Relaxed crystal structures

VSbS3 (R-3), relaxed in r2SCAN+rVV10:
{"group": "R-3", "cell": {"a": 6.21, "c": 19.895}, "sites": [["V", "6c", 0, 0, 0.3351], ["Sb", "6c", 0, 0, 0.1203], ["S", "18f", 0.3687, 0.0036, 0.0702]]}

BiVS3 (Pnma), relaxed in r2SCAN+rVV10:
{"group": "Pnma", "cell": {"a": 8.346, "b": 3.719, "c": 13.331}, "sites": [["V", "4c", 0.1361, 0.25, 0.0392], ["Bi", "4c", 1.0042, 0.25, 0.6566], ["S", "4c", 0.0105, 0.25, 0.8867], ["S", "4c", 0.1757, 0.25, 0.4888], ["S", "4c", 0.2844, 0.25, 0.2023]]}

Sn12V5S22 (P-1), relaxed in r2SCAN+rVV10:
{"group": "P-1", "cell": {"a": 5.734, "b": 8.906, "c": 17.196, "alpha": 89.7, "beta": 90.74, "gamma": 107.49}, "sites": [["V", "1a", 0, 0, 0], ["V", "2i", 0.2174, 0.4197, 0.0045], ["V", "2i", 0.4276, 0.7917, 0.0009], ["S", "2i", 0.3417, 1.0011, 0.0785], ["S", "2i", 0.5366, 0.4017, 0.0857], ["S", "2i", 0.7424, 0.7937, 0.0822], ["S", "2i", 0.9369, 0.2075, 0.0751], ["S", "2i", 0.1383, 0.6045, 0.0817], ["Sn", "2i", 0.1214, 0.9358, 0.2451], ["Sn", "2i", 0.4613, 0.6057, 0.2435], ["Sn", "2i", 0.7887, 0.2692, 0.2445], ["S", "2i", 0.2464, 0.2559, 0.2667], ["S", "2i", 0.5837, 0.9254, 0.2681], ["S", "2i", 0.9161, 0.5906, 0.2698], ["S", "2i", 0.0865, 0.9233, 0.4], ["S", "2i", 0.4183, 0.5892, 0.3969], ["S", "2i", 0.7513, 0.2559, 0.3995], ["Sn", "2i", 0.2979, 0.275, 0.4166], ["Sn", "2i", 0.6332, 0.9423, 0.4185], ["Sn", "2i", 0.9672, 0.6091, 0.4191]]}

La6Sn6V5S22 (P-1), relaxed in r2SCAN+rVV10:
{"group": "P-1", "cell": {"a": 5.909, "b": 9.113, "c": 16.654, "alpha": 87.94, "beta": 92.42, "gamma": 107.37}, "sites": [["V", "1a", 0, 0, 0], ["V", "2i", 0.2133, 0.3911, 0.0023], ["V", "2i", 0.4099, 0.7956, -0.0008], ["S", "2i", 0.3422, -0.0045, 0.0819], ["S", "2i", 0.5493, 0.4065, 0.0879], ["S", "2i", 0.7407, 0.7945, 0.0871], ["S", "2i", 0.9399, 0.1887, 0.0855], ["S", "2i", 0.1335, 0.5928, 0.0771], ["La", "2i", 0.0647, 0.9451, 0.2224], ["La", "2i", 0.425, 0.6083, 0.2175], ["La", "2i", 0.7416, 0.274, 0.2259], ["S", "2i", 0.2497, 0.2747, 0.2629], ["S", "2i", 0.5775, 0.9413, 0.2632], ["S", "2i", 0.9285, 0.609, 0.261], ["S", "2i", 0.0874, 0.9329, 0.3968], ["S", "2i", 0.4276, 0.5998, 0.3942], ["S", "2i", 0.7561, 0.2659, 0.3989], ["Sn", "2i", 0.3317, 0.2996, 0.4213], ["Sn", "2i", 0.6633, 0.9617, 0.4214], ["Sn", "2i", 1.0002, 0.6305, 0.4191]]}

La6Sn6V5S22 (P-1), relaxed in r2SCAN+D4:
{"group": "P-1", "cell": {"a": 5.917, "b": 9.122, "c": 16.683, "alpha": 87.99, "beta": 92.43, "gamma": 107.33}, "sites": [["V", "1a", 0, 0, 0], ["V", "2i", 0.2132, 0.3911, 0.0023], ["V", "2i", 0.4101, 0.7959, -0.0008], ["S", "2i", 0.3417, -0.0044, 0.0817], ["S", "2i", 0.5493, 0.4065, 0.0876], ["S", "2i", 0.7408, 0.7947, 0.0868], ["S", "2i", 0.9396, 0.1889, 0.0852], ["S", "2i", 0.1344, 0.5933, 0.0767], ["La", "2i", 0.0647, 0.9449, 0.2221], ["La", "2i", 0.4251, 0.6081, 0.217], ["La", "2i", 0.7414, 0.2738, 0.2256], ["S", "2i", 0.2499, 0.2746, 0.2624], ["S", "2i", 0.578, 0.9413, 0.2626], ["S", "2i", 0.9286, 0.609, 0.2604], ["S", "2i", 0.0869, 0.9327, 0.3961], ["S", "2i", 0.4272, 0.5996, 0.3933], ["S", "2i", 0.7555, 0.2657, 0.3981], ["Sn", "2i", 0.3322, 0.2997, 0.4202], ["Sn", "2i", 0.6638, 0.9618, 0.4204], ["Sn", "2i", 0.0009, 0.6307, 0.4181]]}

La6Ge6V5S22 (P-1), relaxed in r2SCAN+rVV10:
{"group": "P-1", "cell": {"a": 5.855, "b": 8.958, "c": 16.298, "alpha": 87.67, "beta": 92.9, "gamma": 106.56}, "sites": [["V", "1a", 0, 0, 0], ["V", "2i", 0.2134, 0.3907, 0.0028], ["V", "2i", 0.4082, 0.7956, -0.0015], ["S", "2i", 0.3444, -0.0057, 0.0844], ["S", "2i", 0.5518, 0.4076, 0.0906], ["S", "2i", 0.7419, 0.7955, 0.0892], ["S", "2i", 0.9435, 0.1892, 0.0892], ["S", "2i", 0.1337, 0.5934, 0.0794], ["La", "2i", 0.0687, 0.9487, 0.2277], ["La", "2i", 0.4291, 0.6122, 0.2231], ["La", "2i", 0.748, 0.2774, 0.2331], ["S", "2i", 0.2584, 0.2789, 0.2717], ["S", "2i", 0.584, 0.9449, 0.2724], ["S", "2i", 0.9376, 0.6136, 0.2694], ["S", "2i", 0.0799, 0.9285, 0.405], ["S", "2i", 0.4234, 0.5959, 0.4028], ["S", "2i", 0.7501, 0.2625, 0.4082], ["Ge", "2i", 0.3544, 0.3102, 0.4226], ["Ge", "2i", 0.686, 0.971, 0.4229], ["Ge", "2i", 0.0225, 0.6403, 0.42]]}

Pb8La4V5S22 (P-1), relaxed in r2SCAN+rVV10:
{"group": "P-1", "cell": {"a": 5.869, "b": 9.238, "c": 17.171, "alpha": 88.57, "beta": 93.75, "gamma": 108.45}, "sites": [["V", "1a", 0, 0, 0], ["V", "2i", 0.2293, 0.3987, 0.0039], ["V", "2i", 0.4218, 0.8033, -0.0006], ["S", "2i", 0.3492, -0.0015, 0.0801], ["S", "2i", 0.5577, 0.4062, 0.0851], ["S", "2i", 0.7522, 0.7972, 0.0837], ["S", "2i", 0.9484, 0.1961, 0.0787], ["S", "2i", 0.1496, 0.6005, 0.0717], ["La", "2i", 0.0919, 0.9683, 0.2228], ["La", "2i", 0.4421, 0.6159, 0.2173], ["Pb", "2i", 0.7782, 0.2905, 0.2396], ["S", "2i", 0.2778, 0.2919, 0.2587], ["S", "2i", 0.5976, 0.9486, 0.2552], ["S", "2i", 0.9564, 0.6356, 0.2518], ["S", "2i", 0.1309, 0.9594, 0.3928], ["S", "2i", 0.4691, 0.6205, 0.389], ["S", "2i", 0.8011, 0.2877, 0.4021], ["Pb", "2i", 0.3363, 0.3056, 0.4179], ["Pb", "2i", 0.6665, 0.9645, 0.4148], ["Pb", "2i", 1.0072, 0.6406, 0.4111]]}

Sr2Pb6La4V5S22 (P-1), relaxed in r2SCAN+rVV10:
{"group": "P-1", "cell": {"a": 5.879, "b": 9.25, "c": 17.238, "alpha": 90.63, "beta": 94.56, "gamma": 108.48}, "sites": [["V", "1a", 0, 0, 0], ["V", "2i", 0.2274, 0.3999, 0.0037], ["V", "2i", 0.4262, 0.8049, 0.001], ["S", "2i", 0.3557, 0.0072, 0.0809], ["S", "2i", 0.5631, 0.4115, 0.0845], ["S", "2i", 0.7607, 0.8026, 0.0839], ["S", "2i", 0.9517, 0.203, 0.0765], ["S", "2i", 0.1577, 0.6075, 0.072], ["La", "2i", 0.1065, 0.9595, 0.2265], ["La", "2i", 0.4524, 0.6147, 0.2199], ["Sr", "2i", 0.7777, 0.2858, 0.2273], ["S", "2i", 0.2869, 0.289, 0.2551], ["S", "2i", 0.6124, 0.9479, 0.254], ["S", "2i", 0.9653, 0.6308, 0.2504], ["S", "2i", 0.1532, 0.9666, 0.3944], ["S", "2i", 0.4905, 0.6291, 0.3897], ["S", "2i", 0.8228, 0.2974, 0.4029], ["Pb", "2i", 0.3561, 0.3118, 0.415], ["Pb", "2i", 0.6869, 0.9774, 0.4147], ["Pb", "2i", 0.0227, 0.6424, 0.4121]]}

Ba2Pb6La4V5S22 (P-1), relaxed in r2SCAN+rVV10:
{"group": "P-1", "cell": {"a": 5.925, "b": 9.328, "c": 17.439, "alpha": 92.26, "beta": 95.46, "gamma": 108.76}, "sites": [["V", "1a", 0, 0, 0], ["V", "2i", 0.2266, 0.4008, 0.002], ["V", "2i", 0.4294, 0.8057, 0.0027], ["S", "2i", 0.3627, 0.0144, 0.0815], ["S", "2i", 0.5637, 0.4152, 0.0828], ["S", "2i", 0.7683, 0.8082, 0.084], ["S", "2i", 0.9572, 0.209, 0.0713], ["S", "2i", 0.1658, 0.6117, 0.0723], ["La", "2i", 0.1158, 0.9504, 0.2284], ["La", "2i", 0.4527, 0.6072, 0.2215], ["Ba", "2i", 0.7727, 0.276, 0.2239], ["S", "2i", 0.2865, 0.2832, 0.2573], ["S", "2i", 0.616, 0.9332, 0.2551], ["S", "2i", 0.97, 0.6318, 0.2499], ["S", "2i", 0.1699, 0.9703, 0.3954], ["S", "2i", 0.5025, 0.6306, 0.3906], ["S", "2i", 0.8364, 0.3006, 0.4087], ["Pb", "2i", 0.3657, 0.3141, 0.416], ["Pb", "2i", 0.6972, 0.9778, 0.4147], ["Pb", "2i", 0.0331, 0.6445, 0.4121]]}

Sr2Pb6La4V5S22 (P-1), relaxed in r2SCAN+rVV10:
{"group": "P-1", "cell": {"a": 5.873, "b": 9.254, "c": 34.426, "alpha": 88.44, "beta": 91.57, "gamma": 108.54}, "sites": [["V", "2i", 0.155, 0.0903, 0.1628], ["V", "2i", 0.3818, 0.4894, 0.1643], ["V", "2i", 0.9293, 0.69, 0.1606], ["V", "2i", 0.5816, 0.8942, 0.1633], ["V", "2i", 0.7289, 0.2853, 0.1619], ["S", "2i", 0.4942, 0.0884, 0.203], ["S", "2i", 0.701, 0.4913, 0.2047], ["S", "2i", 0.8991, 0.8822, 0.2046], ["S", "2i", 0.0903, 0.2849, 0.2005], ["S", "2i", 0.298, 0.6888, 0.1987], ["S", "2i", 0.8156, 0.091, 0.1224], ["S", "2i", 0.6103, 0.6878, 0.1203], ["S", "2i", 0.4115, 0.2974, 0.1207], ["S", "2i", 0.2195, 0.8958, 0.1248], ["S", "2i", 0.0133, 0.4904, 0.1259], ["La", "2i", 0.2158, 0.0198, 0.2759], ["La", "2i", 0.5615, 0.6763, 0.2723], ["Sr", "2i", 0.8842, 0.3462, 0.2759], ["S", "2i", 0.3873, 0.3464, 0.2891], ["S", "2i", 0.7144, 0.0053, 0.2886], ["S", "2i", 0.0669, 0.6881, 0.2875], ["La", "2i", 0.0955, 0.1585, 0.0499], ["La", "2i", 0.7492, 0.5, 0.052], ["Sr", "2i", 0.4259, 0.8321, 0.0503], ["S", "2i", 0.9221, 0.8325, 0.0338], ["S", "2i", 0.5965, 0.1751, 0.0358], ["S", "2i", 0.2465, 0.4881, 0.0333], ["Pb", "2i", 0.4006, 0.3429, 0.3694], ["Pb", "2i", 0.7317, 0.007, 0.3692], ["Pb", "2i", 0.0653, 0.6727, 0.3682], ["S", "2i", 0.2294, 0.0091, 0.3605], ["S", "2i", 0.5674, 0.6726, 0.3582], ["S", "2i", 0.8973, 0.3392, 0.3651], ["Pb", "2i", 0.2437, 0.0017, 0.4571], ["Pb", "2i", 0.5778, 0.6693, 0.4567], ["Pb", "2i", 0.9119, 0.3375, 0.4566], ["S", "2i", 0.4122, 0.3363, 0.4621], ["S", "2i", 0.7456, 0.0031, 0.4613], ["S", "2i", 0.0782, 0.6701, 0.4598]]}
